Relaxed crystal structures

AlPS4 (P-42c), relaxed in HSE06:
{"group": "P-42c", "cell": {"a": 5.697, "c": 10.703}, "sites": [["Al", "2a", 0, 0, 0.25], ["P", "2b", 0.5, 0, 0.25], ["S", "8n", 0.2768, 0.1974, 0.3579]]}

ThP2S6 (P42/m), relaxed in HSE06:
{"group": "P4_2/m", "cell": {"a": 7.068, "c": 9.88}, "sites": [["Th", "2e", 0, 0, 0.25], ["P", "4j", 0.9412, 0.3515, 0], ["S", "4j", 0.1721, 0.1771, 0], ["S", "8k", 0.7914, 0.3226, 0.1713]]}

HfP2S7 (P6222), relaxed in HSE06:
{"group": "P6_222", "cell": {"a": 11.839, "c": 34.653}, "sites": [["Hf", "6f", 0.5, 0, 0.1334], ["P", "6f", 0.5, 0, 0.0417], ["P", "6j", 0.2548, 0.5096, 0.5], ["S", "12k", 0.6469, 0.0166, 0.0741], ["S", "6i", 0.575, 0.15, 0], ["S", "12k", 0.3907, 0.0652, 0.1834], ["S", "12k", 0.6262, 0.2463, 0.125]]}

Al8P2S9 (C2), relaxed in HSE06:
{"group": "C2", "cell": {"a": 11.774, "b": 5.385, "c": 13.665, "beta": 105.88}, "sites": [["Al", "4c", 0.0902, 0.2638, 0.1264], ["Al", "4c", 0.2677, 0.25, 0.4079], ["Al", "4c", 0.3106, 0.7267, 0.2253], ["Al", "4c", 0.0379, 0.7401, 0.3152], ["P", "4c", 0.1754, -0.0023, 0.2715], ["S", "2a", 0, 0.0244, 0], ["S", "4c", 0.2262, 0.504, 0.0943], ["S", "4c", 0.9506, 0.4801, 0.1891], ["S", "4c", 0.909, -0.0111, 0.3692], ["S", "4c", 0.137, 0.509, 0.4561]]}

Si6P2S9 (C2), relaxed in HSE06:
{"group": "C2", "cell": {"a": 11.335, "b": 5.169, "c": 12.649, "beta": 104.7}, "sites": [["Si", "4c", 0.0712, 0.25, 0.1413], ["Si", "4c", 0.2568, 0.2502, 0.4112], ["Si", "4c", 0.2943, 0.7262, 0.2356], ["P", "4c", 0.151, -0.0189, 0.281], ["S", "2a", 0, 0.0151, 0], ["S", "4c", 0.1944, 0.5164, 0.0955], ["S", "4c", 0.9299, 0.4624, 0.1905], ["S", "4c", 0.8915, -0.0191, 0.3646], ["S", "4c", 0.1336, 0.5008, 0.4664]]}

Si6P2S9 (C2), relaxed in HSEsol:
{"group": "C2", "cell": {"a": 11.179, "b": 5.087, "c": 12.522, "beta": 104.66}, "sites": [["Si", "4c", 0.0745, 0.2503, 0.14], ["Si", "4c", 0.2587, 0.25, 0.4112], ["Si", "4c", 0.2987, 0.7269, 0.2346], ["P", "4c", 0.1523, -0.0227, 0.2805], ["S", "2a", 0, 0.0083, 0], ["S", "4c", 0.2002, 0.5145, 0.0926], ["S", "4c", 0.9342, 0.4713, 0.1901], ["S", "4c", 0.8966, -0.0187, 0.3656], ["S", "4c", 0.1315, 0.501, 0.464]]}

Si6P2S9 (P-43m), relaxed in HSE06:
{"group": "P-43m", "cell": {"a": 9.872}, "sites": [["Si", "12i", 0.1197, 0.1197, 0.3797], ["P", "4e", 0.2598, 0.2598, 0.2598], ["S", "6f", 0.2471, 0, 0], ["S", "12h", 0.2543, 0.5, 0]]}

Si2PS4 (I-4), relaxed in HSE06:
{"group": "I-4", "cell": {"a": 10.754, "c": 18.412}, "sites": [["Si", "8g", 0.088, 0.1268, 0.0631], ["Si", "8g", 0.088, 0.3733, 0.1869], ["P", "8g", 0.0821, 0.0598, 0.458], ["S", "8g", 0.2015, 0.25, 0.125], ["S", "8g", 0.2308, 0.0411, -0.0002], ["S", "8g", 0.2308, 0.4592, 0.2501], ["S", "4e", 0, 0, 0.1357], ["S", "4f", 0, 0.5, 0.1142]]}

Si9P4S12 (P-43m), no spin, relaxed in HSE06:
{"group": "P-43m", "cell": {"a": 10.514}, "sites": [["Si", "6f", 0.2356, 0, 0], ["Si", "3d", 0.5, 0, 0], ["P", "4e", 0.133, 0.133, 0.133], ["S", "12i", 0.1092, 0.1092, 0.6313]]}

Ge6Si3P4S12 (P-43m), relaxed in r2SCAN:
{"group": "P-43m", "cell": {"a": 10.799}, "sites": [["Ge", "6f", 0.2343, 0, 0], ["Si", "3d", 0.5, 0, 0], ["P", "4e", 0.1359, 0.1359, 0.1359], ["S", "12i", 0.1082, 0.1082, 0.6259]]}

Si9P4S12 (I-43m), relaxed in r2SCAN:
{"group": "I-43m", "cell": {"a": 10.548}, "sites": [["Si", "12e", 0.2354, 0, 0], ["Si", "6b", 0, 0.5, 0.5], ["P", "8c", 0.1324, 0.1324, 0.1324], ["S", "24g", 0.109, 0.109, 0.6316]]}

Si3P2S3 (Fm-3m), relaxed in r2SCAN:
{"group": "Fm-3m", "cell": {"a": 15.447}, "sites": [["Si", "48g", 0.0896, 0.25, 0.25], ["P", "32f", 0.3407, 0.3407, 0.3407], ["S", "48h", 0, 0.1748, 0.1748]]}

Si4P2S5 (P42/mcm), relaxed in r2SCAN:
{"group": "P4_2/mcm", "cell": {"a": 10.495, "c": 15.436}, "sites": [["Si", "4g", 0, 0, 0.0895], ["Si", "8l", 0.2359, 0, 0.25], ["Si", "4e", 0, 0.5, 0.25], ["P", "8o", 0.1333, 0.1333, 0.3406], ["S", "4i", 0.1109, 0.1109, 0], ["S", "16p", 0.3688, 0.1098, 0.1753]]}

Si4P2S5 (P42/mcm), relaxed in HSE06:
{"group": "P4_2/mcm", "cell": {"a": 10.512, "c": 15.486}, "sites": [["Si", "4g", 0, 0, 0.0897], ["Si", "8l", 0.2355, 0, 0.25], ["Si", "4e", 0, 0.5, 0.25], ["P", "8o", 0.133, 0.133, 0.3404], ["S", "4i", 0.11, 0.11, 0], ["S", "16p", 0.3687, 0.1093, 0.1759]]}
